Relaxed crystal structures

Li5SbTe (P4/mmm), relaxed in HSE06+D3:
{"group": "P4/mmm", "cell": {"a": 4.388, "c": 6.472}, "sites": [["Sb", "1a", 0, 0, 0], ["Te", "1d", 0.5, 0.5, 0.5], ["Li", "4i", 0, 0.5, 0.2617], ["Li", "1c", 0.5, 0.5, 0]]}

K5SbTe (P63/mmc), relaxed in HSE06+D3:
{"group": "P6_3/mmc", "cell": {"a": 5.782, "c": 19.885}, "sites": [["Te", "2a", 0, 0, 0], ["Sb", "2c", "1/3", "2/3", 0.25], ["K", "2d", "2/3", "1/3", 0.25], ["K", "4e", 0, 0, 0.1665], ["K", "4f", "1/3", "2/3", 0.0632]]}

CsK4SbTe (P4/mmm), relaxed in HSE06+D3:
{"group": "P4/mmm", "cell": {"a": 5.776, "c": 8.247}, "sites": [["Sb", "1a", 0, 0, 0], ["Te", "1d", 0.5, 0.5, 0.5], ["K", "4i", 0, 0.5, 0.2714], ["Cs", "1c", 0.5, 0.5, 0]]}

Cs2KNa4SbTe2 (I4/mmm), relaxed in HSE06+D3:
{"group": "I4/mmm", "cell": {"a": 5.205, "c": 24.233}, "sites": [["Sb", "2a", 0, 0, 0], ["K", "2b", 0, 0, 0.5], ["Na", "8g", 0, 0.5, 0.0789], ["Cs", "4e", 0, 0, 0.1956], ["Te", "4e", 0, 0, 0.3512]]}

Cs2K5SbTe2 (I4/mmm), relaxed in HSE06+D3:
{"group": "I4/mmm", "cell": {"a": 5.515, "c": 26.422}, "sites": [["Sb", "2a", 0, 0, 0], ["K", "2b", 0, 0, 0.5], ["K", "8g", 0, 0.5, 0.0851], ["Cs", "4e", 0, 0, 0.2003], ["Te", "4e", 0, 0, 0.3398]]}

Cs2NaLi4SbTe2 (I4/mmm), relaxed in HSE06+D3:
{"group": "I4/mmm", "cell": {"a": 4.772, "c": 22.993}, "sites": [["Sb", "2a", 0, 0, 0], ["Na", "2b", 0, 0, 0.5], ["Li", "8g", 0, 0.5, 0.071], ["Cs", "4e", 0, 0, 0.1954], ["Te", "4e", 0, 0, 0.3646]]}

Cs2Li5SbTe2 (I4/mmm), relaxed in HSE06+D3:
{"group": "I4/mmm", "cell": {"a": 4.745, "c": 22.384}, "sites": [["Sb", "2a", 0, 0, 0], ["Li", "2b", 0, 0, 0.5], ["Li", "8g", 0, 0.5, 0.068], ["Cs", "4e", 0, 0, 0.1943], ["Te", "4e", 0, 0, 0.3685]]}

Rb2NaLi4SbTe2 (I4/mmm), relaxed in HSE06+D3:
{"group": "I4/mmm", "cell": {"a": 4.724, "c": 22.145}, "sites": [["Sb", "2a", 0, 0, 0], ["Na", "2b", 0, 0, 0.5], ["Li", "8g", 0, 0.5, 0.0742], ["Rb", "4e", 0, 0, 0.1935], ["Te", "4e", 0, 0, 0.358]]}

Cs2NaLi4SbTe2 (P4/nmm), relaxed in HSE06+D3:
{"group": "P4/nmm", "origin": 2, "cell": {"a": 4.777, "c": 22.867}, "sites": [["Li", "2a", 0.75, 0.25, 0], ["Li", "2b", 0.75, 0.25, 0.5], ["Li", "4f", 0.75, 0.25, 0.1414], ["Sb", "2c", 0.25, 0.25, 0.0717], ["Na", "2c", 0.25, 0.25, 0.9322], ["Te", "2c", 0.25, 0.25, 0.7945], ["Cs", "2c", 0.25, 0.25, 0.2664], ["Te", "2c", 0.25, 0.25, 0.4371], ["Cs", "2c", 0.25, 0.25, 0.6254]]}

Cs2NaLi4SbTe2 (R3m), relaxed in HSE06+D3:
{"group": "R3m", "cell": {"a": 4.682, "c": 44.143}, "sites": [["Sb", "3a", 0, 0, 0], ["Li", "3a", 0, 0, 0.6843], ["Na", "3a", 0, 0, 0.3817], ["Li", "3a", 0, 0, 0.0667], ["Te", "3a", 0, 0, 0.7501], ["Cs", "3a", 0, 0, 0.4758], ["Te", "3a", 0, 0, 0.205], ["Li", "3a", 0, 0, 0.871], ["Cs", "3a", 0, 0, 0.5992], ["Li", "3a", 0, 0, 0.3215]]}
